Relaxed point defects in MgCd2ZnO4 (Imma)

Each is one defect in a periodic cell, named by the atoms that it adds and removes. Nearby atoms may have rearranged, and its site needn't be the most stable one. Unless it was free, the lattice is the bulk crystal's, which may come from another functional.

One O vacancy (Cd52Mg26O103Zn26, charge +2), relaxed in r2SCAN:
207
Lattice="9.49 -9.5186 4.4874 -6.3267 -12.6915 0 -3.1633 -3.1729 -13.4623" pbc="T T T"
Cd -3.161 -3.186 -13.457
Mg -7.863 -14.279 -11.432
O 0.017 -9.379 -11.278
O 0.017 -6.476 -11.276
Mg -4.726 -20.629 -11.21
Cd -4.729 -17.452 -11.225
O -6.351 -15.689 -11.222
Mg -4.733 -14.277 -11.209
Mg -1.574 -14.275 -11.204
O -6.351 -12.868 -11.222
Cd -4.728 -11.104 -11.225
Cd -1.569 -11.104 -11.211
Mg -4.739 -7.939 -11.213
Mg -1.566 -7.933 -11.211
Cd -1.563 -4.769 -11.217
O -3.17 -15.725 -11.131
O -3.17 -12.828 -11.13
O -3.148 -9.375 -11.138
O -3.157 -6.471 -11.122
O 1.717 -20.651 -9.074
O -1.682 -20.635 -9.066
O -4.673 -14.276 -9.063
O -1.719 -14.275 -9.064
O 1.712 -14.278 -9.056
O 4.637 -14.271 -9.054
O -4.62 -7.945 -9.07
O -1.688 -7.908 -9.07
O 1.727 -7.936 -9.063
Cd 0.007 -22.201 -8.982
Zn -3.149 -19.034 -8.982
Cd 0.018 -19.037 -8.977
Cd -6.28 -15.89 -8.968
Zn -3.132 -15.875 -8.967
Cd 0.01 -15.863 -8.965
Zn 3.167 -15.879 -8.97
Cd -6.283 -12.665 -8.968
Zn -3.132 -12.67 -8.961
Cd 0.015 -12.689 -8.964
Zn 3.174 -12.691 -8.96
Zn -3.146 -9.517 -8.973
Cd 0.023 -9.518 -8.967
Zn 3.179 -9.523 -8.962
Zn -3.171 -6.389 -8.964
Cd 0.014 -6.352 -8.969
O -1.688 -17.459 -8.868
O 1.713 -17.465 -8.867
O -4.614 -17.449 -8.876
O -4.61 -11.105 -8.872
O -1.677 -11.093 -8.867
O -1.69 -4.671 -8.869
O 1.746 -11.107 -8.848
O 4.678 -11.105 -8.833
O -3.158 -18.893 -6.798
O 3.173 -18.915 -6.793
O -3.161 -16.002 -6.807
O 3.167 -16.015 -6.795
O 3.219 -12.552 -6.761
O -3.153 -12.546 -6.809
O -3.146 -9.65 -6.806
O 3.221 -9.659 -6.762
O -3.154 -6.187 -6.816
Cd -1.576 -20.613 -6.74
Cd 1.597 -20.62 -6.738
Mg -4.728 -17.455 -6.732
Mg 1.587 -17.458 -6.733
Mg -1.574 -17.448 -6.727
O -6.349 -15.96 -6.705
O 0.01 -16.011 -6.654
Cd -4.711 -14.275 -6.707
Cd -1.558 -14.276 -6.726
Cd 1.598 -14.28 -6.722
Cd 4.748 -14.293 -6.734
O -6.347 -12.591 -6.701
O 0.027 -12.553 -6.655
Mg -4.721 -11.091 -6.734
Mg -1.555 -11.099 -6.728
Mg 1.61 -11.105 -6.723
Mg 4.797 -11.105 -6.701
O 0.03 -9.65 -6.655
Cd -4.738 -7.936 -6.726
Cd -1.566 -7.926 -6.726
Cd 1.596 -7.928 -6.724
O 0.006 -6.183 -6.67
Mg -1.571 -4.757 -6.725
Cd -1.571 -1.586 -6.655
O 0.093 -22.39 -6.573
O 0.003 -18.918 -6.643
O 6.42 -12.515 -6.569
O 1.456 -17.483 -4.586
O -1.467 -17.44 -4.584
O -4.87 -11.118 -4.617
O -1.44 -11.1 -4.593
O 1.491 -11.106 -4.582
O 5.017 -11.106 -4.551
O -1.457 -4.735 -4.596
O 1.444 -4.732 -4.601
Zn -0.109 -22.075 -4.469
Zn -0.017 -18.999 -4.483
Cd 3.165 -19.042 -4.485
Cd -3.158 -15.856 -4.479
Zn 0.002 -15.859 -4.484
Cd 3.148 -15.888 -4.482
Zn 6.221 -12.832 -4.469
Cd -3.147 -12.686 -4.491
Zn 0.018 -12.696 -4.484
Cd 3.161 -12.691 -4.472
Cd -3.152 -9.518 -4.496
Zn 0.006 -9.516 -4.491
Cd 3.156 -9.517 -4.474
Cd -3.155 -6.345 -4.488
Zn -0.003 -6.341 -4.481
Cd 3.145 -6.321 -4.479
O 1.468 -20.714 -4.384
O -1.487 -20.59 -4.377
O -4.875 -14.27 -4.383
O -1.455 -14.274 -4.386
O 1.466 -14.287 -4.379
O 4.84 -14.314 -4.376
Zn -6.321 -12.681 -4.449
O -1.451 -7.919 -4.391
O 1.463 -7.921 -4.383
Zn 0.009 -3.168 -4.448
O 6.37 -12.788 -2.352
O 6.369 -9.421 -2.351
O 0.005 -19.197 -2.329
O 0.003 -15.73 -2.309
O -6.321 -12.829 -2.304
O 0.009 -12.829 -2.309
Cd -4.737 -11.103 -2.278
O 0.009 -9.377 -2.312
Mg -1.57 -7.928 -2.252
O 0.005 -6.476 -2.309
O 0.005 -3.029 -2.299
Mg 1.59 -20.624 -2.239
O 3.166 -19.194 -2.187
Cd 1.581 -17.459 -2.235
Cd -1.575 -17.448 -2.237
O -3.162 -15.722 -2.163
O 3.164 -15.735 -2.164
Mg -4.737 -14.276 -2.239
Mg -1.572 -14.28 -2.248
Mg 1.584 -14.283 -2.236
Mg 4.729 -14.301 -2.225
O -3.153 -12.829 -2.187
O 3.181 -12.832 -2.175
Cd -1.567 -11.104 -2.25
Cd 1.584 -11.103 -2.227
Cd 4.744 -11.105 -2.221
O -3.149 -9.38 -2.194
O 3.181 -9.376 -2.178
Mg 1.583 -7.924 -2.237
Mg 4.727 -7.907 -2.225
O -3.154 -6.485 -2.169
O 3.164 -6.475 -2.162
Cd -1.577 -4.76 -2.238
Cd 1.588 -4.756 -2.234
O 1.71 -20.645 -0.111
O -4.611 -14.257 -0.088
O -1.702 -14.269 -0.09
O 1.712 -14.274 -0.095
O 4.639 -14.269 -0.109
Zn -3.14 -12.708 -0.052
Zn -3.138 -9.507 -0.058
O -1.699 -7.945 -0.092
O 1.717 -7.934 -0.093
O 4.641 -7.939 -0.106
Cd 0.01 -19.04 0.003
Zn 3.164 -19.034 0.001
Zn -3.151 -15.877 0
Cd 0.009 -15.865 0.003
Zn 3.161 -15.869 0.005
Cd 0.007 -12.686 0.007
Zn 3.167 -12.691 0.018
Cd 6.325 -12.698 0.02
O -4.609 -11.108 0.04
Cd 0.011 -9.521 0.007
Zn 3.174 -9.515 0.014
Cd 6.327 -9.511 0.022
Zn -3.143 -6.344 -0.008
Cd 0.015 -6.347 0.005
Zn 3.172 -6.34 0.016
Cd 0.012 -3.18 0.01
O -1.689 -17.453 0.108
O 1.707 -17.462 0.099
O 4.632 -17.452 0.093
O -1.721 -11.104 0.117
O 1.711 -11.102 0.114
O 4.637 -11.103 0.112
O 8.029 -11.106 0.121
O -1.691 -4.765 0.113
O 1.714 -4.75 0.117
O 3.173 -18.904 2.162
Mg 1.593 -17.456 2.24
Mg 4.755 -17.451 2.233
O 3.175 -16.009 2.17
Cd 1.592 -14.278 2.249
Cd 4.75 -14.281 2.247
O 3.169 -12.553 2.186
O 3.173 -9.654 2.188
Cd 1.59 -20.622 2.257
O 0.017 -18.909 2.325
O 0.016 -16.008 2.32
O 6.333 -12.553 2.335
Mg 4.752 -11.105 2.264
Mg 7.911 -11.105 2.262
O 6.338 -9.654 2.338
Cd 4.754 -7.931 2.259

One Cd vacancy (Cd51Mg26O104Zn26, charge -2), relaxed in r2SCAN:
207
Lattice="9.49 -9.5186 4.4874 -6.3267 -12.6915 0 -3.1633 -3.1729 -13.4623" pbc="T T T"
O -6.321 -15.716 -11.282
Mg -7.942 -14.311 -11.259
O -6.307 -12.815 -11.259
O -0.001 -9.38 -11.291
O -0.002 -6.483 -11.277
Cd -1.64 -4.696 -11.305
Cd -4.764 -17.449 -11.232
Mg -4.75 -14.275 -11.221
Cd -4.742 -11.1 -11.216
Cd -1.577 -11.102 -11.217
Mg -4.742 -7.913 -11.228
Mg -1.585 -7.914 -11.228
O -3.161 -15.728 -11.136
O -3.156 -12.829 -11.139
O -3.164 -9.384 -11.141
O -3.163 -6.49 -11.145
O -1.686 -20.618 -9.076
O 1.688 -20.617 -9.075
O 4.53 -14.352 -9.091
O -8.011 -14.251 -9.051
O -4.62 -14.282 -9.067
O -1.704 -14.276 -9.073
O 1.668 -14.276 -9.085
O -4.619 -7.939 -9.074
O -1.702 -7.939 -9.075
O 1.71 -7.935 -9.076
Cd 0 -22.331 -8.973
Cd 0.004 -19.056 -8.974
Zn -3.158 -19.039 -8.984
Zn 3.161 -19.037 -8.973
Cd -6.339 -15.869 -8.986
Zn -3.168 -15.865 -8.974
Cd -0.001 -15.866 -8.977
Zn 3.161 -15.863 -8.978
Cd -6.327 -12.688 -8.967
Zn -3.166 -12.692 -8.97
Cd 0.007 -12.691 -8.974
Zn 3.271 -12.696 -8.979
Zn -3.16 -9.516 -8.975
Cd -0.002 -9.517 -8.974
Zn 3.165 -9.519 -8.974
Zn -3.161 -6.328 -9
Cd -0.005 -6.339 -8.991
O -4.617 -17.452 -8.876
O -1.693 -17.451 -8.873
O 1.707 -17.447 -8.871
O -4.623 -11.104 -8.862
O -1.709 -11.108 -8.869
O 1.668 -11.106 -8.868
O 4.53 -11.034 -8.863
O -1.691 -4.776 -8.877
O -3.159 -18.899 -6.803
O 3.162 -18.896 -6.801
O -3.156 -16.008 -6.807
O 3.168 -15.999 -6.792
Cd 4.804 -14.213 -6.82
O -3.164 -12.553 -6.796
O 3.159 -12.544 -6.8
Mg 4.779 -11.14 -6.776
O -3.162 -9.656 -6.797
O 3.146 -9.645 -6.775
O -3.163 -6.208 -6.802
O 0.001 -22.35 -6.653
Cd -1.578 -20.638 -6.741
Cd 1.581 -20.638 -6.74
O 0.005 -18.899 -6.657
Mg -4.744 -17.454 -6.734
Mg -1.575 -17.455 -6.732
Mg 1.588 -17.447 -6.73
O -6.323 -16.013 -6.669
O 0.004 -16.003 -6.657
Cd -4.748 -14.281 -6.731
Cd -1.578 -14.278 -6.728
Cd 1.602 -14.274 -6.745
O -0.003 -12.555 -6.651
Mg -4.745 -11.101 -6.719
Mg -1.583 -11.108 -6.724
Mg 1.586 -11.104 -6.736
O -0.009 -9.657 -6.653
Cd -4.745 -7.932 -6.731
Cd -1.586 -7.93 -6.732
Cd 1.579 -7.932 -6.731
O 0.004 -6.214 -6.666
Mg -1.579 -4.764 -6.739
Cd -1.582 -1.586 -6.731
O -6.325 -12.544 -6.643
O 6.328 -12.541 -6.536
O -1.455 -17.452 -4.594
O 1.464 -17.448 -4.586
O -4.858 -11.09 -4.584
O -1.465 -11.108 -4.584
O 1.454 -11.109 -4.586
O 4.85 -11.078 -4.566
O -1.458 -4.77 -4.593
O 1.458 -4.769 -4.59
Zn 0.001 -22.219 -4.491
Zn 0.003 -19.037 -4.493
Cd 3.165 -19.036 -4.49
Cd -3.162 -15.866 -4.489
Zn 0.008 -15.856 -4.488
Cd 3.175 -15.856 -4.504
Zn -6.328 -12.685 -4.478
Cd -3.179 -12.691 -4.474
Zn -0.003 -12.691 -4.485
Cd 3.177 -12.692 -4.5
Zn 6.327 -12.698 -4.496
Cd -3.176 -9.527 -4.47
Zn -0.01 -9.526 -4.486
Cd 3.161 -9.517 -4.485
Cd -3.166 -6.346 -4.484
Zn -0.003 -6.345 -4.482
Cd 3.163 -6.346 -4.487
Zn -0.002 -3.164 -4.483
O -1.459 -20.614 -4.384
O 1.457 -20.613 -4.381
O -4.851 -14.305 -4.408
O -1.457 -14.274 -4.387
O 1.463 -14.274 -4.389
O 4.856 -14.292 -4.391
O -1.464 -7.934 -4.388
O 1.454 -7.93 -4.38
O -6.329 -12.842 -2.438
O -0.004 -19.169 -2.308
O 0.009 -15.725 -2.321
Mg 4.745 -14.281 -2.256
O 0.001 -12.827 -2.322
O 6.324 -12.838 -2.331
O -0.006 -9.38 -2.317
O 6.322 -9.37 -2.306
O -0.006 -6.483 -2.317
O -0.002 -3.033 -2.321
Mg 1.579 -20.619 -2.235
O 3.162 -19.174 -2.173
Cd -1.58 -17.45 -2.243
Cd 1.585 -17.452 -2.242
O -3.147 -15.738 -2.199
O 3.161 -15.726 -2.177
Mg -1.588 -14.279 -2.237
Mg 1.582 -14.275 -2.25
Mg -4.78 -14.243 -2.198
O -3.16 -12.839 -2.175
O 3.163 -12.829 -2.178
Cd -4.805 -11.17 -2.154
Cd -1.604 -11.108 -2.228
Cd 1.577 -11.104 -2.246
Cd 4.747 -11.102 -2.243
O -3.169 -9.383 -2.182
O 3.155 -9.374 -2.168
Mg -1.589 -7.935 -2.243
Mg 1.574 -7.928 -2.242
Mg 4.743 -7.929 -2.24
O -3.164 -6.487 -2.172
O 3.158 -6.484 -2.171
Cd -1.582 -4.745 -2.234
Cd 1.577 -4.745 -2.233
O 1.691 -20.607 -0.097
O -4.531 -14.348 -0.111
O -1.668 -14.277 -0.106
O 1.709 -14.275 -0.106
O 4.623 -14.279 -0.113
O -1.709 -7.935 -0.102
O 1.692 -7.931 -0.101
O 4.616 -7.931 -0.098
Zn 3.16 -19.055 0.025
Cd 0.004 -19.044 0.017
Zn -3.165 -15.864 0
Cd 0.001 -15.866 -0.001
Zn 3.159 -15.866 0
Zn -3.272 -12.687 0.006
Cd -0.007 -12.692 0.001
Zn 3.166 -12.69 -0.004
Cd 6.326 -12.695 -0.007
Zn -3.162 -9.519 0.004
Cd 0 -9.517 0.003
Zn 3.167 -9.517 -0.001
Cd 6.339 -9.513 0.011
Cd -0.005 -6.327 0
Zn 3.157 -6.344 0.009
Cd -0.001 -3.052 -0.001
O -1.711 -17.448 0.102
O 1.702 -17.443 0.101
O 4.618 -17.444 0.1
O -1.669 -11.106 0.111
O 1.703 -11.106 0.099
O 4.619 -11.101 0.093
O 8.01 -11.132 0.077
O -4.531 -11.031 0.116
O -1.69 -4.766 0.101
O 1.685 -4.765 0.101
O 3.162 -18.893 2.171
O 3.163 -15.999 2.167
Cd 1.577 -14.281 2.242
Cd 4.741 -14.282 2.242
O 3.156 -12.554 2.165
Mg 1.581 -11.105 2.244
Mg 4.749 -11.107 2.246
O 3.16 -9.654 2.161
Mg 4.745 -4.759 2.244
Cd 1.639 -20.687 2.331
O 0.002 -18.9 2.303
Mg 1.585 -17.469 2.254
Mg 4.741 -17.469 2.254
O 0 -16.003 2.317
O 6.306 -12.568 2.285
Mg 7.94 -11.072 2.285
O 6.321 -9.667 2.307
Cd 4.764 -7.934 2.258
